Relaxed structures from a DFT study of a vacancy of C in TaC (Fm-3m)

They can include metastable forms and reference structures, such as a clean host or a free molecule. Learned potentials proposed many of the starting structures, and made any amorphous part.

A periodic cell (C63Ta64), relaxed in PBEsol:
127
Lattice="0 8.8778 8.8778 8.8778 0 8.8778 8.8778 8.8778 0" pbc="T T T"
Ta 0.011 0.013 0.013
Ta 4.422 4.425 0.013
C 4.428 4.431 2.219
Ta 6.636 4.446 2.219
Ta 4.443 6.639 2.219
C 6.656 6.658 2.219
Ta 8.868 6.677 2.219
Ta 6.675 8.871 2.219
C 8.884 8.886 2.219
Ta 4.423 0.013 4.425
C 4.428 2.219 4.43
Ta 6.636 2.219 4.445
Ta 0.011 4.425 4.425
C 2.217 4.431 4.43
Ta 4.422 4.426 4.424
C 6.655 4.439 4.438
Ta 2.217 6.639 4.445
C 4.436 6.658 4.438
Ta 6.656 6.658 4.449
C 8.875 6.659 4.438
Ta 11.095 6.677 4.445
C 6.656 8.878 4.438
Ta 8.889 8.891 4.424
C 11.095 8.886 4.43
Ta 6.675 11.098 4.445
C 8.884 11.097 4.43
Ta 11.095 11.097 4.49
Ta 4.443 2.219 6.638
Ta 2.217 4.446 6.638
Ta 11.095 8.871 6.639
Ta 8.868 11.098 6.638
C 6.656 2.219 6.658
Ta 8.868 2.219 6.677
C 4.436 4.439 6.657
C 8.875 4.439 6.658
Ta 11.095 4.446 6.677
Ta 6.656 4.45 6.658
C 2.217 6.658 6.658
Ta 4.448 6.658 6.658
C 6.656 6.658 6.657
Ta 8.864 6.658 6.658
C 11.095 6.658 6.657
Ta 2.217 8.871 6.677
C 4.436 8.878 6.658
Ta 6.656 8.866 6.658
C 8.875 8.878 6.657
C 13.314 8.878 6.657
Ta 4.443 11.098 6.677
C 6.656 11.097 6.658
C 11.095 11.097 6.657
C 8.875 13.317 6.657
Ta 6.675 2.219 8.87
C 8.884 2.219 8.885
C 6.656 4.439 8.877
Ta 8.889 4.425 8.89
C 11.095 4.431 8.885
Ta 11.095 6.639 8.87
Ta 2.217 6.677 8.87
C 4.436 6.659 8.877
Ta 6.656 6.659 8.865
C 8.875 6.658 8.877
C 13.314 6.658 8.877
C 2.217 8.886 8.885
Ta 4.422 8.891 8.89
C 6.655 8.878 8.877
Ta 8.887 8.89 8.889
C 11.095 8.87 8.869
Ta 13.302 8.89 8.889
C 15.534 8.878 8.877
C 4.428 11.097 8.885
Ta 6.637 11.097 8.87
C 8.867 11.097 8.869
Ta 11.095 11.097 8.893
C 13.322 11.097 8.869
C 6.655 13.317 8.877
Ta 8.887 13.304 8.889
C 11.095 13.325 8.869
Ta 13.302 13.304 8.89
C 8.875 15.537 8.877
Ta 6.675 4.446 11.096
C 8.884 4.431 11.097
Ta 11.095 4.492 11.097
Ta 8.868 6.639 11.097
Ta 4.444 6.677 11.097
C 6.656 6.658 11.096
C 11.094 6.658 11.096
C 4.428 8.886 11.096
Ta 6.637 8.871 11.097
C 8.867 8.87 11.096
Ta 11.094 8.895 11.097
C 13.322 8.87 11.097
Ta 4.488 11.097 11.097
C 6.655 11.097 11.096
Ta 8.891 11.097 11.097
C 11.094 11.097 11.096
Ta 13.297 11.097 11.097
C 15.534 11.097 11.097
Ta 17.702 11.097 11.097
C 8.867 13.325 11.096
Ta 11.095 13.3 11.097
C 13.323 13.325 11.096
C 11.095 15.536 11.096
Ta 11.095 17.703 11.097
C 8.875 6.658 13.316
C 6.655 8.878 13.316
Ta 8.887 8.891 13.303
C 11.094 8.87 13.324
Ta 13.302 8.891 13.304
C 8.867 11.097 13.324
Ta 11.095 11.097 13.299
C 13.323 11.097 13.324
Ta 8.887 13.304 13.304
C 11.094 13.325 13.324
Ta 13.301 13.304 13.303
C 15.534 13.317 13.316
C 13.314 15.536 13.316
Ta 15.534 15.536 13.327
C 8.875 8.878 15.536
C 11.095 11.097 15.536
C 13.314 13.317 15.536
Ta 15.534 13.328 15.536
Ta 13.325 15.536 15.536
C 15.533 15.536 15.535
Ta 17.742 15.536 15.535
Ta 15.533 17.744 15.535
Ta 11.095 11.097 17.703
Ta 15.533 15.536 17.744
